Relaxed structures from a DFT study of Os on Rh's site at the top of the slip by 1/6[11-2] on (111) in Rh (Fm-3m)

They can include metastable forms and reference structures, such as a clean host or a free molecule. Learned potentials proposed many of the starting structures, and made any amorphous part.

A guest at one site (OsRh119), relaxed in r2SCAN with the slip held:
120
Lattice="8.0634 -4.6554 0 0 9.3109 0 -0.5913 1.2104 22.0072" pbc="T T T"
Rh 5.375 -1.552 1.065
Rh 1.344 0.776 1.068
Rh 4.031 0.776 1.068
Rh 6.719 0.776 1.065
Rh -0.001 3.104 1.068
Rh 2.688 3.104 1.067
Rh 5.377 3.104 1.069
Rh 1.344 5.431 1.066
Rh 4.031 5.431 1.065
Rh 6.72 5.431 1.065
Rh 0 7.759 1.064
Rh 2.688 7.758 1.069
Rh 4.032 -0.775 3.263
Rh 6.722 -0.777 3.257
Rh 0.001 1.551 3.262
Rh 2.688 1.552 3.265
Rh 5.375 1.551 3.263
Rh 1.345 3.879 3.263
Rh 4.03 3.88 3.263
Rh 6.716 3.877 3.255
Rh 0 6.207 3.262
Rh 2.688 6.21 3.257
Rh 5.376 6.208 3.262
Rh 1.344 8.536 3.262
Rh 5.38 -0.002 5.45
Rh 2.688 4.661 5.449
Rh -0.006 9.307 5.446
Rh 6.722 -2.329 5.457
Rh 2.687 0.001 5.46
Rh 1.345 2.327 5.46
Rh 4.031 2.328 5.462
Rh 6.719 2.328 5.459
Rh 0 4.655 5.458
Rh 5.376 4.654 5.459
Rh 1.344 6.985 5.457
Rh 4.032 6.983 5.458
Rh 5.374 -1.552 7.649
Rh -0.013 3.11 7.641
Rh 5.385 3.109 7.649
Rh 1.344 5.43 7.649
Rh 6.721 5.431 7.649
Rh 2.687 7.745 7.641
Rh 0.001 7.76 7.65
Rh 1.359 0.784 7.677
Rh 4.022 0.784 7.668
Rh 6.717 0.776 7.653
Rh 2.691 3.092 7.668
Rh 4.03 5.428 7.654
Rh 4.028 -0.763 9.828
Rh 6.719 -0.778 9.833
Os 2.671 1.542 9.811
Rh 0.02 1.557 9.836
Rh 5.358 1.555 9.837
Rh 1.352 3.869 9.827
Rh 4.026 3.863 9.837
Rh 6.725 3.882 9.835
Rh -0.002 6.21 9.835
Rh 2.686 6.208 9.834
Rh 5.377 6.204 9.835
Rh 1.357 8.55 9.835
Rh 4.779 -1.891 12.109
Rh 7.466 -1.894 12.117
Rh 0.746 0.431 12.124
Rh 3.441 0.446 12.081
Rh 6.131 0.433 12.116
Rh 2.106 2.757 12.079
Rh 4.793 2.767 12.128
Rh 7.471 2.763 12.115
Rh 0.753 5.086 12.108
Rh 3.441 5.092 12.117
Rh 6.128 5.09 12.114
Rh 2.094 7.412 12.117
Rh 7.474 -3.443 14.298
Rh 3.439 -1.119 14.299
Rh 6.126 -1.116 14.297
Rh 2.098 1.212 14.293
Rh 4.782 1.21 14.296
Rh 7.473 1.21 14.297
Rh 0.751 3.538 14.298
Rh 3.439 3.537 14.296
Rh 6.13 3.54 14.301
Rh 2.096 5.863 14.297
Rh 4.785 5.867 14.297
Rh 0.756 8.194 14.298
Rh 6.128 -2.668 16.489
Rh 2.097 -0.341 16.488
Rh 4.784 -0.341 16.488
Rh 7.471 -0.341 16.491
Rh 0.753 1.986 16.488
Rh 3.44 1.986 16.485
Rh 6.129 1.987 16.49
Rh 2.096 4.314 16.487
Rh 4.785 4.314 16.491
Rh 7.473 4.314 16.489
Rh 0.753 6.641 16.489
Rh 3.44 6.641 16.49
Rh 4.784 -1.893 18.685
Rh 7.472 -1.894 18.685
Rh 0.753 0.435 18.685
Rh 3.44 0.435 18.684
Rh 6.129 0.433 18.682
Rh 2.097 2.762 18.681
Rh 4.784 2.762 18.685
Rh 7.472 2.762 18.684
Rh 0.753 5.089 18.686
Rh 3.44 5.091 18.683
Rh 6.128 5.09 18.683
Rh 2.096 7.418 18.684
Rh 7.472 -3.445 20.878
Rh 3.44 -1.117 20.879
Rh 6.128 -1.117 20.879
Rh 2.097 1.211 20.88
Rh 4.784 1.211 20.878
Rh 7.472 1.21 20.879
Rh 0.753 3.538 20.881
Rh 3.44 3.538 20.88
Rh 6.128 3.538 20.879
Rh 2.097 5.866 20.878
Rh 4.784 5.865 20.879
Rh 0.753 8.193 20.879

A guest at one site (OsRh119), relaxed in r2SCAN with the slip held:
120
Lattice="8.0634 -4.6554 0 0 9.3109 0 -0.5913 1.2104 22.0072" pbc="T T T"
Rh 5.378 -1.553 1.063
Rh 1.344 0.776 1.069
Rh 4.031 0.776 1.067
Rh 6.719 0.776 1.067
Rh 0.001 3.103 1.067
Rh 2.687 3.103 1.066
Rh 5.374 3.103 1.063
Rh 1.344 5.434 1.063
Rh 4.032 5.431 1.067
Rh 6.72 5.431 1.066
Rh 0 7.76 1.066
Rh 2.688 7.76 1.067
Rh 4.036 -0.778 3.253
Rh 6.721 -0.777 3.262
Rh 0.001 1.551 3.266
Rh 2.687 1.551 3.266
Rh 5.375 1.551 3.262
Rh 1.344 3.885 3.253
Rh 4.03 3.879 3.262
Rh 6.715 3.877 3.252
Rh 0 6.208 3.263
Rh 2.688 6.209 3.262
Rh 5.376 6.207 3.262
Rh 1.344 8.536 3.267
Rh 6.711 -2.324 5.453
Rh 2.676 0.007 5.475
Rh 5.375 0.001 5.458
Rh 1.344 2.316 5.475
Rh 4.04 2.332 5.452
Rh 6.72 2.328 5.458
Rh 0.001 4.654 5.459
Rh 2.688 4.655 5.459
Rh 5.376 4.656 5.458
Rh 1.344 6.974 5.454
Rh 4.031 6.984 5.459
Rh 0.011 9.317 5.474
Rh 5.375 -1.55 7.648
Rh 4.01 0.774 7.65
Rh 0.006 3.087 7.649
Rh 2.675 3.085 7.649
Rh 5.375 3.104 7.647
Rh 1.345 5.43 7.649
Rh 6.74 5.431 7.648
Rh 0.01 7.777 7.649
Rh 2.677 7.774 7.649
Os 1.351 0.78 7.665
Rh 6.72 0.777 7.65
Rh 4.032 5.431 7.651
Rh 4.039 -0.783 9.84
Rh 6.718 -0.775 9.83
Rh 0.002 1.542 9.818
Rh 2.693 1.555 9.822
Rh 5.378 1.552 9.83
Rh 1.342 3.889 9.839
Rh 4.032 3.881 9.83
Rh 6.712 3.875 9.841
Rh 0.002 6.207 9.831
Rh 2.688 6.207 9.83
Rh 5.377 6.21 9.832
Rh 1.335 8.541 9.819
Rh 4.784 -1.894 12.115
Rh 7.473 -1.886 12.119
Rh 0.751 0.434 12.111
Rh 3.438 0.436 12.109
Rh 6.127 0.435 12.112
Rh 2.096 2.76 12.109
Rh 4.783 2.761 12.114
Rh 7.473 2.763 12.112
Rh 0.752 5.09 12.115
Rh 3.44 5.089 12.112
Rh 6.128 5.091 12.113
Rh 2.103 7.414 12.12
Rh 7.473 -3.445 14.295
Rh 3.441 -1.117 14.301
Rh 6.128 -1.117 14.297
Rh 2.095 1.21 14.293
Rh 4.784 1.211 14.296
Rh 7.471 1.211 14.297
Rh 0.753 3.539 14.3
Rh 3.44 3.537 14.296
Rh 6.129 3.538 14.297
Rh 2.096 5.866 14.297
Rh 4.785 5.865 14.297
Rh 0.753 8.194 14.295
Rh 6.128 -2.669 16.489
Rh 2.096 -0.341 16.489
Rh 4.785 -0.341 16.487
Rh 7.472 -0.342 16.489
Rh 0.753 1.986 16.487
Rh 3.44 1.986 16.487
Rh 6.128 1.987 16.489
Rh 2.097 4.315 16.487
Rh 4.784 4.314 16.489
Rh 7.472 4.314 16.488
Rh 0.752 6.642 16.488
Rh 3.44 6.642 16.489
Rh 4.784 -1.893 18.684
Rh 7.472 -1.893 18.685
Rh 0.753 0.435 18.685
Rh 3.44 0.435 18.683
Rh 6.129 0.434 18.683
Rh 2.096 2.762 18.685
Rh 4.784 2.762 18.684
Rh 7.472 2.762 18.684
Rh 0.753 5.09 18.683
Rh 3.441 5.09 18.684
Rh 6.129 5.09 18.683
Rh 2.096 7.418 18.684
Rh 7.473 -3.445 20.879
Rh 3.44 -1.117 20.878
Rh 6.127 -1.117 20.881
Rh 2.096 1.21 20.88
Rh 4.784 1.211 20.877
Rh 7.472 1.21 20.878
Rh 0.753 3.538 20.88
Rh 3.441 3.538 20.881
Rh 6.128 3.538 20.878
Rh 2.096 5.866 20.877
Rh 4.784 5.866 20.878
Rh 0.753 8.192 20.881

A guest at one site (OsRh119), relaxed in r2SCAN with the slip held:
120
Lattice="8.0634 -4.6554 0 0 9.3109 0 -0.5913 1.2104 22.0072" pbc="T T T"
Rh 5.377 -1.553 1.066
Rh 1.344 0.777 1.071
Rh 4.036 0.773 1.058
Rh 6.72 0.775 1.067
Rh 0.001 3.103 1.07
Rh 2.687 3.103 1.07
Rh 5.375 3.103 1.067
Rh 1.344 5.437 1.058
Rh 4.031 5.431 1.067
Rh 6.715 5.428 1.058
Rh 0 7.76 1.067
Rh 2.688 7.76 1.067
Rh 4.031 -0.776 3.263
Rh 6.711 -0.771 3.257
Rh 0.01 1.557 3.277
Rh 2.677 1.557 3.279
Rh 5.375 1.553 3.263
Rh 1.344 3.868 3.278
Rh 4.04 3.884 3.257
Rh 6.72 3.88 3.263
Rh 0.001 6.206 3.263
Rh 2.688 6.206 3.263
Rh 5.376 6.208 3.263
Rh 1.344 8.526 3.257
Rh 6.738 -2.328 5.457
Rh 2.679 0.017 5.458
Rh 5.376 0 5.457
Os 1.344 2.328 5.457
Rh 4.013 2.328 5.458
Rh 6.72 2.328 5.457
Rh 0.01 4.639 5.458
Rh 2.679 4.639 5.458
Rh 5.375 4.655 5.458
Rh 1.344 6.983 5.457
Rh 4.031 6.983 5.457
Rh 0.009 9.327 5.458
Rh 5.376 -1.552 7.648
Rh 1.344 0.787 7.634
Rh 6.721 0.775 7.648
Rh 0.01 3.098 7.633
Rh 2.676 3.097 7.633
Rh 5.375 3.103 7.648
Rh 4.031 5.431 7.648
Rh 0 7.76 7.648
Rh 2.688 7.761 7.648
Rh 4.04 0.772 7.655
Rh 1.344 5.44 7.654
Rh 6.712 5.427 7.654
Rh 4.029 -0.776 9.833
Rh 6.715 -0.773 9.842
Rh 0 1.552 9.83
Rh 2.688 1.555 9.829
Rh 5.375 1.553 9.833
Rh 1.346 3.878 9.828
Rh 4.037 3.882 9.843
Rh 6.721 3.88 9.832
Rh -0.001 6.205 9.833
Rh 2.688 6.206 9.833
Rh 5.376 6.208 9.832
Rh 1.344 8.529 9.843
Rh 4.785 -1.893 12.113
Rh 7.473 -1.893 12.112
Rh 0.754 0.435 12.112
Rh 3.441 0.434 12.113
Rh 6.127 0.435 12.117
Rh 2.096 2.762 12.109
Rh 4.784 2.762 12.116
Rh 7.472 2.762 12.112
Rh 0.753 5.091 12.112
Rh 3.44 5.09 12.116
Rh 6.128 5.09 12.112
Rh 2.096 7.416 12.116
Rh 7.472 -3.445 14.296
Rh 3.44 -1.118 14.297
Rh 6.129 -1.118 14.297
Rh 2.096 1.211 14.297
Rh 4.784 1.21 14.296
Rh 7.472 1.21 14.298
Rh 0.753 3.538 14.294
Rh 3.44 3.538 14.298
Rh 6.128 3.539 14.297
Rh 2.096 5.866 14.296
Rh 4.785 5.866 14.297
Rh 0.752 8.194 14.297
Rh 6.129 -2.669 16.488
Rh 2.096 -0.341 16.488
Rh 4.785 -0.341 16.488
Rh 7.472 -0.341 16.49
Rh 0.753 1.987 16.488
Rh 3.44 1.987 16.488
Rh 6.128 1.986 16.488
Rh 2.096 4.313 16.489
Rh 4.784 4.314 16.488
Rh 7.472 4.314 16.488
Rh 0.753 6.641 16.488
Rh 3.44 6.641 16.488
Rh 4.784 -1.893 18.683
Rh 7.472 -1.893 18.684
Rh 0.753 0.433 18.686
Rh 3.441 0.434 18.682
Rh 6.127 0.435 18.686
Rh 2.096 2.763 18.685
Rh 4.784 2.762 18.682
Rh 7.472 2.762 18.683
Rh 0.753 5.09 18.684
Rh 3.441 5.09 18.686
Rh 6.128 5.09 18.683
Rh 2.096 7.418 18.683
Rh 7.472 -3.444 20.879
Rh 3.44 -1.117 20.88
Rh 6.129 -1.118 20.879
Rh 2.097 1.211 20.879
Rh 4.787 1.209 20.875
Rh 7.473 1.21 20.879
Rh 0.753 3.538 20.882
Rh 3.44 3.537 20.879
Rh 6.128 3.538 20.879
Rh 2.096 5.865 20.879
Rh 4.782 5.865 20.876
Rh 0.753 8.196 20.875

A guest at one site (OsRh119), relaxed in r2SCAN with the slip held:
120
Lattice="8.0634 -4.6554 0 0 9.3109 0 -0.5913 1.2104 22.0072" pbc="T T T"
Rh 5.375 -1.552 1.068
Rh 1.354 0.781 1.083
Rh 4.022 0.782 1.084
Rh 6.719 0.776 1.068
Rh -0.009 3.109 1.061
Rh 2.688 3.092 1.083
Rh 5.384 3.108 1.062
Rh 1.344 5.43 1.068
Rh 4.031 5.43 1.068
Rh 6.721 5.432 1.068
Rh 2.688 7.75 1.061
Rh 0.001 7.76 1.068
Rh 4.022 -0.759 3.262
Rh 6.72 -0.776 3.262
Rh 0.019 1.552 3.261
Os 2.687 1.551 3.261
Rh 5.357 1.552 3.262
Rh 1.354 3.863 3.261
Rh 4.022 3.863 3.261
Rh 6.72 3.879 3.262
Rh 0 6.207 3.262
Rh 2.688 6.207 3.262
Rh 5.375 6.207 3.262
Rh 1.354 8.552 3.262
Rh 2.688 0.011 5.441
Rh 1.354 2.322 5.44
Rh 4.021 2.322 5.441
Rh 6.72 -2.329 5.457
Rh 5.384 -0.005 5.463
Rh 6.718 2.327 5.457
Rh 0.001 4.655 5.457
Rh 2.688 4.665 5.462
Rh 5.375 4.655 5.456
Rh 1.344 6.984 5.456
Rh 4.032 6.985 5.457
Rh -0.008 9.306 5.463
Rh 5.375 -1.551 7.649
Rh 1.345 0.777 7.646
Rh 4.03 0.776 7.646
Rh 6.719 0.777 7.649
Rh 2.687 3.102 7.645
Rh 1.344 5.43 7.649
Rh 4.032 5.43 7.649
Rh 6.721 5.432 7.649
Rh 0.001 7.76 7.649
Rh -0.005 3.105 7.657
Rh 5.381 3.107 7.657
Rh 2.687 7.754 7.658
Rh 4.031 -0.776 9.833
Rh 6.72 -0.774 9.837
Rh 0 1.551 9.834
Rh 2.688 1.552 9.831
Rh 5.375 1.552 9.833
Rh 1.344 3.879 9.832
Rh 4.031 3.879 9.833
Rh 6.719 3.879 9.836
Rh 0 6.208 9.833
Rh 2.69 6.206 9.837
Rh 5.376 6.207 9.832
Rh 1.343 8.536 9.834
Rh 4.784 -1.893 12.114
Rh 7.472 -1.893 12.115
Rh 0.753 0.435 12.113
Rh 3.44 0.435 12.113
Rh 6.128 0.434 12.112
Rh 2.096 2.762 12.11
Rh 4.784 2.762 12.114
Rh 7.472 2.763 12.114
Rh 0.753 5.09 12.114
Rh 3.44 5.09 12.112
Rh 6.129 5.09 12.114
Rh 2.096 7.418 12.114
Rh 7.473 -3.445 14.297
Rh 3.44 -1.117 14.297
Rh 6.128 -1.117 14.297
Rh 2.097 1.211 14.297
Rh 4.784 1.211 14.296
Rh 7.472 1.21 14.296
Rh 0.753 3.538 14.298
Rh 3.44 3.537 14.297
Rh 6.128 3.538 14.297
Rh 2.097 5.866 14.296
Rh 4.784 5.865 14.296
Rh 0.753 8.194 14.297
Rh 6.128 -2.669 16.487
Rh 2.097 -0.343 16.49
Rh 4.785 -0.341 16.487
Rh 7.471 -0.341 16.49
Rh 0.753 1.986 16.489
Rh 3.44 1.986 16.489
Rh 6.128 1.986 16.486
Rh 2.097 4.314 16.489
Rh 4.785 4.314 16.49
Rh 7.472 4.314 16.487
Rh 0.753 6.642 16.487
Rh 3.44 6.642 16.487
Rh 4.784 -1.893 18.684
Rh 7.473 -1.894 18.684
Rh 0.752 0.435 18.684
Rh 3.44 0.436 18.684
Rh 6.131 0.433 18.68
Rh 2.097 2.762 18.687
Rh 4.784 2.762 18.684
Rh 7.472 2.762 18.684
Rh 0.753 5.09 18.684
Rh 3.44 5.09 18.684
Rh 6.126 5.089 18.681
Rh 2.097 7.42 18.68
Rh 7.467 -3.448 20.871
Rh 3.44 -1.116 20.879
Rh 6.129 -1.118 20.879
Rh 2.096 1.212 20.883
Rh 4.789 1.208 20.871
Rh 7.473 1.21 20.879
Rh 0.753 3.537 20.882
Rh 3.44 3.538 20.883
Rh 6.127 3.537 20.879
Rh 2.096 5.872 20.87
Rh 4.783 5.865 20.879
Rh 0.753 8.195 20.879

A guest at one site (OsRh119), relaxed in r2SCAN with the slip held:
120
Lattice="8.0634 -4.6554 0 0 9.3109 0 -0.5913 1.2104 22.0072" pbc="T T T"
Rh 5.375 -1.552 1.067
Os 1.344 0.776 1.066
Rh 4.013 0.776 1.068
Rh 6.72 0.776 1.067
Rh 0.009 3.087 1.066
Rh 2.678 3.087 1.067
Rh 5.376 3.104 1.067
Rh 1.344 5.431 1.067
Rh 4.032 5.431 1.067
Rh 6.739 5.431 1.066
Rh 0.01 7.776 1.067
Rh 2.679 7.775 1.067
Rh 0.01 1.546 3.245
Rh 2.678 1.546 3.246
Rh 1.344 8.546 3.245
Rh 4.041 -0.781 3.267
Rh 6.72 -0.776 3.26
Rh 5.375 1.552 3.261
Rh 1.344 3.889 3.267
Rh 4.031 3.879 3.26
Rh 6.711 3.875 3.267
Rh 0 6.208 3.26
Rh 2.687 6.208 3.261
Rh 5.377 6.207 3.261
Rh 6.715 -2.325 5.466
Rh 2.687 0.001 5.455
Rh 5.374 0.001 5.458
Rh 1.344 2.326 5.454
Rh 4.036 2.33 5.467
Rh 6.721 2.328 5.458
Rh 0 4.654 5.458
Rh 2.688 4.654 5.457
Rh 5.377 4.656 5.458
Rh 1.344 6.977 5.467
Rh 4.03 6.984 5.458
Rh 0.001 9.311 5.454
Rh 1.344 0.776 7.647
Rh 4.031 0.777 7.65
Rh 6.72 0.776 7.649
Rh -0.001 3.103 7.649
Rh 2.688 3.103 7.649
Rh 4.032 5.431 7.649
Rh 6.72 5.432 7.649
Rh 0.001 7.76 7.649
Rh 2.687 7.759 7.649
Rh 5.373 -1.551 7.653
Rh 5.378 3.105 7.653
Rh 1.344 5.429 7.653
Rh 4.033 -0.777 9.831
Rh 6.72 -0.776 9.835
Rh 0 1.552 9.831
Rh 2.687 1.552 9.833
Rh 5.375 1.552 9.834
Rh 1.343 3.88 9.831
Rh 4.031 3.879 9.834
Rh 6.719 3.88 9.831
Rh 0 6.208 9.834
Rh 2.688 6.208 9.835
Rh 5.376 6.207 9.834
Rh 1.344 8.535 9.833
Rh 4.784 -1.893 12.112
Rh 7.472 -1.893 12.114
Rh 0.753 0.435 12.113
Rh 3.44 0.435 12.112
Rh 6.128 0.434 12.113
Rh 2.097 2.762 12.114
Rh 4.784 2.762 12.114
Rh 7.472 2.763 12.112
Rh 0.753 5.09 12.112
Rh 3.44 5.089 12.113
Rh 6.129 5.09 12.112
Rh 2.097 7.418 12.114
Rh 7.472 -3.445 14.297
Rh 3.44 -1.117 14.295
Rh 6.127 -1.117 14.298
Rh 2.096 1.211 14.297
Rh 4.784 1.21 14.295
Rh 7.472 1.21 14.295
Rh 0.753 3.538 14.297
Rh 3.442 3.539 14.299
Rh 6.128 3.538 14.295
Rh 2.096 5.866 14.295
Rh 4.784 5.866 14.295
Rh 0.752 8.193 14.298
Rh 6.129 -2.67 16.488
Rh 2.097 -0.341 16.488
Rh 4.786 -0.342 16.484
Rh 7.473 -0.341 16.488
Rh 0.753 1.986 16.491
Rh 3.44 1.985 16.489
Rh 6.128 1.986 16.488
Rh 2.095 4.314 16.488
Rh 4.782 4.313 16.485
Rh 7.472 4.315 16.488
Rh 0.753 6.644 16.485
Rh 3.44 6.642 16.488
Rh 4.786 -1.894 18.684
Rh 7.473 -1.894 18.687
Rh 0.752 0.436 18.688
Rh 3.445 0.432 18.676
Rh 6.129 0.434 18.684
Rh 2.096 2.762 18.688
Rh 4.783 2.761 18.684
Rh 7.472 2.764 18.684
Rh 0.753 5.096 18.676
Rh 3.439 5.089 18.684
Rh 6.123 5.087 18.675
Rh 2.097 7.419 18.684
Rh 7.483 -3.439 20.896
Rh 3.439 -1.117 20.88
Rh 6.119 -1.112 20.873
Rh 2.086 1.216 20.896
Rh 4.783 1.211 20.88
Rh 7.473 1.209 20.88
Rh 0.753 3.527 20.895
Rh 3.449 3.543 20.874
Rh 6.129 3.539 20.88
Rh 2.096 5.865 20.881
Rh 4.785 5.866 20.88
Rh 0.753 8.184 20.874
